Relaxed structures: P63mc ZnO(10-10) on P42/mnm SnO2(110)

4 cells of ZnO(10-10) on 3 of SnO2(110), with [1-210] along [001]; the film is strained by −0.8% and −3.1% in the plane and +2.3% along its normal. The learned potential PET-MAD placed the film on the substrate, for up to three pairs of terminations. DFT then relaxed up to 6 Å on each side of the interface, with the rest of the substrate held and the rest of the film rigid, and the same atoms of each slab alone.

The strained slab of P63mc ZnO(10-10) alone (64 O and 64 Zn atoms), relaxed in r2SCAN+rVV10:
128
Lattice="3.2048 0 0 0 20.1608 0 0 0 34.56" pbc="T T F"
O 0.024 3.634 6.777
O 0.026 8.675 6.777
O 0.025 13.715 6.778
O 0.025 18.755 6.778
Zn 0.024 1.822 7.101
Zn 0.023 6.863 7.102
Zn 0.024 11.903 7.101
Zn 0.025 16.943 7.1
Zn 1.627 4.16 7.662
Zn 1.628 9.2 7.663
Zn 1.627 14.24 7.662
Zn 1.628 19.28 7.663
O 1.627 1.072 7.795
O 1.627 6.112 7.793
O 1.627 11.152 7.795
O 1.628 16.192 7.794
O 1.629 3.604 9.617
O 1.63 8.643 9.617
O 1.629 13.684 9.617
O 1.629 18.724 9.617
Zn 1.628 1.647 9.696
Zn 1.628 6.686 9.695
Zn 1.628 11.727 9.695
Zn 1.628 16.767 9.695
O 0.026 1.069 10.631
Zn 0.026 4.134 10.596
O 0.026 6.11 10.63
Zn 0.027 9.175 10.597
O 0.025 11.15 10.63
Zn 0.026 14.215 10.596
O 0.026 16.19 10.63
Zn 0.027 19.255 10.597
Zn 0.026 1.63 12.495
O 0.026 3.604 12.491
Zn 0.026 6.67 12.495
O 0.026 8.644 12.491
Zn 0.026 11.71 12.495
O 0.026 13.684 12.491
Zn 0.026 16.75 12.495
O 0.026 18.724 12.491
O 1.629 1.084 13.48
Zn 1.629 4.15 13.475
O 1.629 6.124 13.48
Zn 1.629 9.191 13.475
O 1.629 11.165 13.48
Zn 1.629 14.231 13.475
O 1.629 16.205 13.48
Zn 1.629 19.271 13.475
Zn 1.628 1.63 15.358
O 1.629 3.604 15.354
Zn 1.628 6.67 15.358
O 1.629 8.644 15.354
Zn 1.628 11.71 15.358
O 1.629 13.684 15.354
Zn 1.628 16.75 15.358
O 1.629 18.724 15.354
O 0.026 1.084 16.343
Zn 0.026 4.15 16.338
O 0.026 6.124 16.343
Zn 0.026 9.191 16.338
O 0.026 11.165 16.343
Zn 0.026 14.231 16.338
O 0.026 16.205 16.343
Zn 0.026 19.271 16.338
Zn 0.026 1.63 18.221
O 0.026 3.604 18.217
Zn 0.026 6.67 18.221
O 0.026 8.644 18.217
Zn 0.026 11.71 18.221
O 0.026 13.684 18.217
Zn 0.026 16.75 18.221
O 0.026 18.724 18.217
O 1.629 1.084 19.206
Zn 1.629 4.15 19.202
O 1.629 6.124 19.206
Zn 1.629 9.191 19.202
O 1.629 11.165 19.206
Zn 1.629 14.231 19.202
O 1.629 16.205 19.206
Zn 1.629 19.271 19.202
Zn 1.628 1.63 21.085
O 1.629 3.604 21.081
Zn 1.628 6.67 21.085
O 1.629 8.644 21.081
Zn 1.628 11.71 21.085
O 1.629 13.684 21.081
Zn 1.628 16.75 21.085
O 1.629 18.724 21.081
O 0.026 1.084 22.069
Zn 0.026 4.15 22.065
O 0.026 6.124 22.069
Zn 0.026 9.191 22.065
O 0.026 11.165 22.069
Zn 0.026 14.231 22.065
O 0.026 16.205 22.069
Zn 0.026 19.271 22.065
O 0.027 3.59 23.93
O 0.027 8.63 23.93
O 0.027 13.67 23.93
O 0.027 18.71 23.93
Zn 0.026 1.615 23.964
Zn 0.026 6.655 23.964
Zn 0.026 11.695 23.964
Zn 0.026 16.735 23.964
O 1.629 1.084 24.942
Zn 1.629 4.166 24.865
O 1.629 6.124 24.942
Zn 1.629 9.207 24.865
O 1.629 11.164 24.942
Zn 1.629 14.247 24.865
O 1.629 16.204 24.942
Zn 1.629 19.287 24.865
O 1.626 3.592 26.767
O 1.626 8.632 26.767
O 1.626 13.673 26.767
O 1.626 18.713 26.767
Zn 1.626 1.641 26.898
Zn 1.626 6.681 26.898
Zn 1.626 11.721 26.898
Zn 1.626 16.761 26.898
Zn 0.024 4.345 27.459
Zn 0.024 9.385 27.459
Zn 0.024 14.425 27.459
Zn 0.024 19.465 27.459
O 0.024 1.117 27.783
O 0.024 6.157 27.783
O 0.024 11.197 27.783
O 0.024 16.237 27.783
